Relaxed structures: In0.625Ga0.375As/InAs on GaSb(110)

Each layer is strained to the substrate's lattice, and an alloy is one quasirandom cell.

A superlattice of the two layers (As64Ga12In52), relaxed in r2SCAN:
128
Lattice="8.6394 0 0 0 12.218 0 0 0 33.6341" pbc="T T T"
In 0 0.004 1.014
As 2.267 4.648 0.999
As 6.372 4.648 0.999
In 0 6.075 1.036
Ga 4.32 6.079 1.032
As 2.157 10.685 1.033
As 6.483 10.685 1.033
In 4.32 12.207 1.057
As 0 1.601 3.113
As 4.32 7.499 3.085
In 2.198 9.101 3.142
In 6.442 9.101 3.142
In 2.198 3.108 3.153
In 6.441 3.108 3.153
As 0 7.612 3.185
As 4.32 1.478 3.25
As 2.159 4.835 5.174
As 6.48 4.835 5.174
Ga 0 6.208 5.2
Ga 4.32 6.187 5.192
In 0 12.169 5.184
Ga 4.32 12.169 5.216
As 2.267 10.699 5.257
As 6.372 10.699 5.257
As 4.32 1.503 7.134
As 0 7.788 7.129
As 0 1.622 7.214
In 2.197 3.113 7.178
In 6.442 3.113 7.178
As 4.32 7.685 7.215
Ga 2.192 9.142 7.195
Ga 6.448 9.142 7.195
In 0 6.152 9.24
Ga 4.32 6.155 9.226
As 2.156 10.598 9.199
As 6.484 10.598 9.199
In 0 12.175 9.249
As 2.273 4.71 9.269
As 6.366 4.71 9.269
In 4.32 12.154 9.263
As 0 1.59 11.336
As 4.32 7.511 11.308
As 4.32 1.463 11.446
In 2.198 3.116 11.389
In 6.441 3.116 11.389
As 0 7.614 11.438
In 2.195 9.101 11.374
In 6.445 9.101 11.374
As 2.16 4.82 13.436
As 6.479 4.82 13.436
Ga 0 6.197 13.442
Ga 4.32 6.18 13.396
In 0 12.181 13.418
Ga 4.32 12.184 13.433
As 2.261 10.722 13.47
As 6.379 10.722 13.47
As 4.32 7.749 15.346
As 4.32 1.501 15.364
In 2.18 3.086 15.433
In 6.46 3.086 15.433
As 0 7.787 15.361
Ga 2.183 9.158 15.398
Ga 6.456 9.158 15.398
As 0 1.584 15.476
As 2.161 10.577 17.432
As 6.479 10.577 17.432
In 0 6.159 17.485
In 4.32 6.161 17.496
In 0 12.132 17.512
In 4.32 12.131 17.479
As 2.166 4.626 17.56
As 6.474 4.626 17.56
As 0 1.479 19.648
As 4.32 1.481 19.619
In 2.159 3.021 19.657
In 6.48 3.021 19.657
As 0 7.623 19.676
As 4.32 7.631 19.682
In 2.158 9.139 19.652
In 6.481 9.139 19.652
As 2.161 4.545 21.811
As 6.479 4.545 21.811
In 0 6.068 21.804
In 4.32 6.07 21.81
As 2.159 10.678 21.796
As 6.48 10.678 21.796
In 0 12.198 21.816
In 4.32 12.198 21.794
As 4.32 1.503 23.949
As 0 7.611 23.945
In 2.161 9.134 23.939
In 6.478 9.134 23.939
As 0 1.508 23.964
In 2.162 3.025 23.962
In 6.478 3.025 23.962
As 4.32 7.607 23.959
As 2.161 4.563 26.102
As 6.479 4.563 26.102
In 0 6.084 26.096
In 4.32 6.086 26.121
As 2.161 10.663 26.091
As 6.479 10.663 26.091
In 0 12.183 26.1
In 4.32 12.185 26.093
As 0 1.494 28.249
As 4.32 1.497 28.243
In 2.16 3.02 28.239
In 6.479 3.02 28.239
As 0 7.621 28.239
In 2.16 9.139 28.245
In 6.479 9.139 28.245
As 4.32 7.619 28.277
As 2.162 4.568 30.37
As 6.478 4.568 30.371
In 0 6.083 30.381
In 4.32 6.086 30.433
As 2.164 10.656 30.404
As 6.476 10.656 30.404
In 0 12.188 30.405
In 4.32 12.183 30.393
As 4.32 1.508 32.533
As 0 1.553 32.521
In 2.181 3.057 32.525
In 6.458 3.057 32.525
As 0 7.614 32.529
In 2.177 9.111 32.549
In 6.462 9.111 32.549
As 4.32 7.542 32.655
